Relaxed structures from a DFT study of these cases:
- a bilayer of α-In2Se3 (fourfold side down) on α-In2Se3 (fourfold side up) in AcBbA BcCaB stacking; under a vertical pressure of 0.5 GPa, sites lettered from the bottom, anions in capitals
- a bilayer of α-In2Se3 (fourfold side down) on α-In2Se3 (fourfold side up) midway between AcBbA BcCaB and AcBbA CaAbC stacking; under a vertical pressure of 0.5 GPa, sites lettered from the bottom, anions in capitals
- a bilayer of α-In2Se3 (fourfold side down) on α-In2Se3 (fourfold side up) in AcBbA AbBcA stacking; under a vertical pressure of 0.5 GPa, sites lettered from the bottom, anions in capitals
- a bilayer of α-In2Se3 (fourfold side down) on α-In2Se3 (fourfold side up) sliding from AcBbA BcCaB to AcBbA CaAbC stacking; under a vertical pressure of 0.5 GPa, sites lettered from the bottom, anions in capitals
- a bilayer of α-In2Se3 (fourfold side down) on α-In2Se3 (fourfold side up) with its upper layer shifted 5/12 of the cell's long diagonal from AcBbA AbBcA stacking; under a vertical pressure of 0.5 GPa, sites lettered from the bottom, anions in capitals

They can include metastable forms, forms that only their symmetry keeps from distorting, and reference structures, such as a clean host or a free molecule. Many lattices were held, and may come from another functional.

A free-standing sheet (4 In and 6 Se atoms), relaxed in r2SCAN+rVV10 under a vertical pressure of 0.5 GPa:
10
Lattice="3.4881 -2.0138 0 3.4881 2.0138 0 0 0 31" pbc="T T F"
Se 0 0 6.875
In 4.651 0 8.184
Se 2.325 0 9.863
In 2.325 0 12.369
Se 0 0 13.61
Se 0 0 17.39
In 2.325 0 18.631
Se 2.325 0 21.137
In 4.651 0 22.816
Se 0 0 24.125

A free-standing sheet (4 In and 6 Se atoms), relaxed in r2SCAN+rVV10 with the layers' lateral shift held under a vertical pressure of 0.5 GPa:
10
Lattice="3.4881 -2.0138 0 3.4881 2.0138 0 0 0 31" pbc="T T F"
Se 0.962 0 7.493
In 5.665 0 8.789
Se 2.863 0 10.663
In 1.054 0 12.599
Se 5.733 0 13.877
Se 1.128 0 16.889
In 3.453 0 18.126
Se 3.504 0 20.631
In 5.841 0 22.312
Se 1.189 0 23.621

A free-standing sheet (4 In and 6 Se atoms), relaxed in r2SCAN+rVV10 under a vertical pressure of 0.5 GPa:
10
Lattice="3.4881 -2.0138 0 3.4881 2.0138 0 0 0 31" pbc="T T F"
Se 0 0 7.251
In 4.651 0 8.56
Se 2.325 0 10.24
In 2.325 0 12.745
Se 0 0 13.983
Se 2.325 0 17.018
In 4.651 0 18.255
Se 4.651 0 20.76
In 0 0 22.44
Se 2.325 0 23.748

A free-standing sheet (4 In and 6 Se atoms), relaxed in r2SCAN+rVV10 with the layers' lateral shift held under a vertical pressure of 0.5 GPa:
10
Lattice="3.4881 -2.0138 0 3.4881 2.0138 0 0 0 31" pbc="T T F"
Se 6.902 0 7.23
In 4.573 0 8.538
Se 2.283 0 10.22
In 2.425 0 12.722
Se 0.095 0 13.961
Se 2.824 0 17.04
In 5.151 0 18.277
Se 5.268 0 20.78
In 0.648 0 22.461
Se 2.97 0 23.77

A free-standing sheet (4 In and 6 Se atoms), relaxed in r2SCAN+rVV10 with the layers' lateral shift held under a vertical pressure of 0.5 GPa:
10
Lattice="3.4881 -2.0138 0 3.4881 2.0138 0 0 0 31" pbc="T T F"
Se 6.965 0 7.184
In 4.639 0 8.493
Se 2.315 0 10.173
In 2.344 0 12.678
Se 0.013 0 13.917
Se 3.502 0 17.083
In 5.832 0 18.322
Se 5.803 0 20.827
In 1.151 0 22.507
Se 3.477 0 23.816

A free-standing sheet (4 In and 6 Se atoms), relaxed in rev-vdW-DF2 under a vertical pressure of 0.5 GPa:
10
Lattice="3.5131 -2.0283 0 3.5131 2.0283 0 0 0 31" pbc="T T F"
Se 0 0 6.838
In 4.684 0 8.169
Se 2.342 0 9.845
In 2.342 0 12.381
Se 0 0 13.646
Se 0 0 17.354
In 2.342 0 18.619
Se 2.342 0 21.155
In 4.684 0 22.831
Se 0 0 24.162

A free-standing sheet (4 In and 6 Se atoms), relaxed in rev-vdW-DF2 with the layers' lateral shift held under a vertical pressure of 0.5 GPa:
10
Lattice="3.5131 -2.0283 0 3.5131 2.0283 0 0 0 31" pbc="T T F"
Se 0.98 0 7.497
In 5.715 0 8.814
Se 2.907 0 10.698
In 1.039 0 12.62
Se 5.753 0 13.929
Se 1.127 0 16.823
In 3.469 0 18.082
Se 3.533 0 20.618
In 5.89 0 22.293
Se 1.204 0 23.626

A free-standing sheet (4 In and 6 Se atoms), relaxed in rev-vdW-DF2 under a vertical pressure of 0.5 GPa:
10
Lattice="3.5131 -2.0283 0 3.5131 2.0283 0 0 0 31" pbc="T T F"
Se 0 0 7.23
In 4.684 0 8.561
Se 2.342 0 10.236
In 2.342 0 12.771
Se 0 0 14.035
Se 2.342 0 16.967
In 4.684 0 18.228
Se 4.684 0 20.763
In 0 0 22.439
Se 2.342 0 23.77

A free-standing sheet (4 In and 6 Se atoms), relaxed in rev-vdW-DF2 with the layers' lateral shift held under a vertical pressure of 0.5 GPa:
10
Lattice="3.5131 -2.0283 0 3.5131 2.0283 0 0 0 31" pbc="T T F"
Se 6.943 0 7.214
In 4.598 0 8.544
Se 2.294 0 10.222
In 2.453 0 12.752
Se 0.107 0 14.015
Se 2.829 0 16.986
In 5.174 0 18.248
Se 5.313 0 20.778
In 0.663 0 22.455
Se 3.001 0 23.786

A free-standing sheet (4 In and 6 Se atoms), relaxed in rev-vdW-DF2 with the layers' lateral shift held under a vertical pressure of 0.5 GPa:
10
Lattice="3.5131 -2.0283 0 3.5131 2.0283 0 0 0 31" pbc="T T F"
Se 7.014 0 7.156
In 4.671 0 8.487
Se 2.331 0 10.163
In 2.363 0 12.699
Se 0.015 0 13.963
Se 3.528 0 17.037
In 5.876 0 18.301
Se 5.844 0 20.837
In 1.158 0 22.513
Se 3.501 0 23.844

A free-standing sheet (4 In and 6 Se atoms), relaxed in optB86b-vdW under a vertical pressure of 0.5 GPa:
10
Lattice="3.505 -2.0236 0 3.505 2.0236 0 0 0 31" pbc="T T F"
Se 0 0 6.84
In 4.673 0 8.173
Se 2.337 0 9.849
In 2.337 0 12.382
Se 0 0 13.65
Se 0 0 17.35
In 2.337 0 18.618
Se 2.337 0 21.151
In 4.673 0 22.827
Se 0 0 24.16

A free-standing sheet (4 In and 6 Se atoms), relaxed in optB86b-vdW with the layers' lateral shift held under a vertical pressure of 0.5 GPa:
10
Lattice="3.505 -2.0236 0 3.505 2.0236 0 0 0 31" pbc="T T F"
Se 0.984 0 7.499
In 5.706 0 8.818
Se 2.911 0 10.7
In 1.027 0 12.613
Se 5.728 0 13.925
Se 1.12 0 16.822
In 3.456 0 18.084
Se 3.527 0 20.618
In 5.88 0 22.293
Se 1.205 0 23.628

A free-standing sheet (4 In and 6 Se atoms), relaxed in optB86b-vdW under a vertical pressure of 0.5 GPa:
10
Lattice="3.505 -2.0236 0 3.505 2.0236 0 0 0 31" pbc="T T F"
Se 0 0 7.228
In 4.673 0 8.561
Se 2.337 0 10.237
In 2.337 0 12.77
Se 0 0 14.037
Se 2.337 0 16.965
In 4.673 0 18.23
Se 4.673 0 20.762
In 0 0 22.438
Se 2.337 0 23.771

A free-standing sheet (4 In and 6 Se atoms), relaxed in optB86b-vdW with the layers' lateral shift held under a vertical pressure of 0.5 GPa:
10
Lattice="3.505 -2.0236 0 3.505 2.0236 0 0 0 31" pbc="T T F"
Se 6.923 0 7.213
In 4.583 0 8.545
Se 2.285 0 10.223
In 2.453 0 12.75
Se 0.113 0 14.017
Se 2.814 0 16.985
In 5.153 0 18.249
Se 5.306 0 20.777
In 0.668 0 22.454
Se 3 0 23.787

A free-standing sheet (4 In and 6 Se atoms), relaxed in optB86b-vdW with the layers' lateral shift held under a vertical pressure of 0.5 GPa:
10
Lattice="3.505 -2.0236 0 3.505 2.0236 0 0 0 31" pbc="T T F"
Se 6.996 0 7.154
In 4.658 0 8.488
Se 2.325 0 10.165
In 2.36 0 12.697
Se 0.018 0 13.964
Se 3.523 0 17.036
In 5.865 0 18.303
Se 5.83 0 20.835
In 1.153 0 22.512
Se 3.491 0 23.846

A free-standing sheet (4 In and 6 Se atoms), relaxed in LDA under a vertical pressure of 0.5 GPa:
10
Lattice="3.4482 -1.9908 0 3.4482 1.9908 0 0 0 31" pbc="T T F"
Se 0 0 6.995
In 4.598 0 8.305
Se 2.299 0 9.944
In 2.299 0 12.44
Se 0 0 13.685
Se 0 0 17.315
In 2.299 0 18.56
Se 2.299 0 21.056
In 4.598 0 22.695
Se 0 0 24.005

A free-standing sheet (4 In and 6 Se atoms), relaxed in LDA with the layers' lateral shift held under a vertical pressure of 0.5 GPa:
10
Lattice="3.4482 -1.9908 0 3.4482 1.9908 0 0 0 31" pbc="T T F"
Se 0.977 0 7.697
In 5.616 0 8.989
Se 2.895 0 10.834
In 0.99 0 12.688
Se 5.613 0 13.987
Se 1.103 0 16.753
In 3.403 0 17.991
Se 3.468 0 20.491
In 5.783 0 22.127
Se 1.185 0 23.443

A free-standing sheet (4 In and 6 Se atoms), relaxed in LDA under a vertical pressure of 0.5 GPa:
10
Lattice="3.4482 -1.9908 0 3.4482 1.9908 0 0 0 31" pbc="T T F"
Se 0 0 7.404
In 4.598 0 8.714
Se 2.299 0 10.354
In 2.299 0 12.849
Se 0 0 14.096
Se 2.299 0 16.906
In 4.598 0 18.15
Se 4.598 0 20.646
In 0 0 22.285
Se 2.299 0 23.595

A free-standing sheet (4 In and 6 Se atoms), relaxed in LDA with the layers' lateral shift held under a vertical pressure of 0.5 GPa:
10
Lattice="3.4482 -1.9908 0 3.4482 1.9908 0 0 0 31" pbc="T T F"
Se 6.823 0 7.385
In 4.521 0 8.695
Se 2.253 0 10.336
In 2.399 0 12.827
Se 0.096 0 14.073
Se 2.795 0 16.928
In 5.098 0 18.172
Se 5.206 0 20.665
In 0.636 0 22.305
Se 2.932 0 23.615

A free-standing sheet (4 In and 6 Se atoms), relaxed in LDA with the layers' lateral shift held under a vertical pressure of 0.5 GPa:
10
Lattice="3.4482 -1.9908 0 3.4482 1.9908 0 0 0 31" pbc="T T F"
Se 6.879 0 7.33
In 4.579 0 8.64
Se 2.284 0 10.28
In 2.327 0 12.775
Se 0.022 0 14.021
Se 3.47 0 16.979
In 5.775 0 18.225
Se 5.732 0 20.72
In 1.131 0 22.36
Se 3.431 0 23.67

A free-standing sheet (4 In and 6 Se atoms), relaxed in r2SCAN+rVV10 with the layers' lateral shift held under a vertical pressure of 0.5 GPa:
10
Lattice="3.4881 -2.0138 0 3.4881 2.0138 0 0 0 31" pbc="T T F"
Se 3.464 1.896 7.175
In 4.625 -0.125 8.483
Se 2.306 -0.068 10.168
In 2.362 0.157 12.664
Se 3.52 -1.86 13.903
Se 3.52 0.35 17.097
In 5.85 0.346 18.336
Se 5.795 0.571 20.832
In 1.137 0.628 22.517
Se 3.464 0.622 23.825
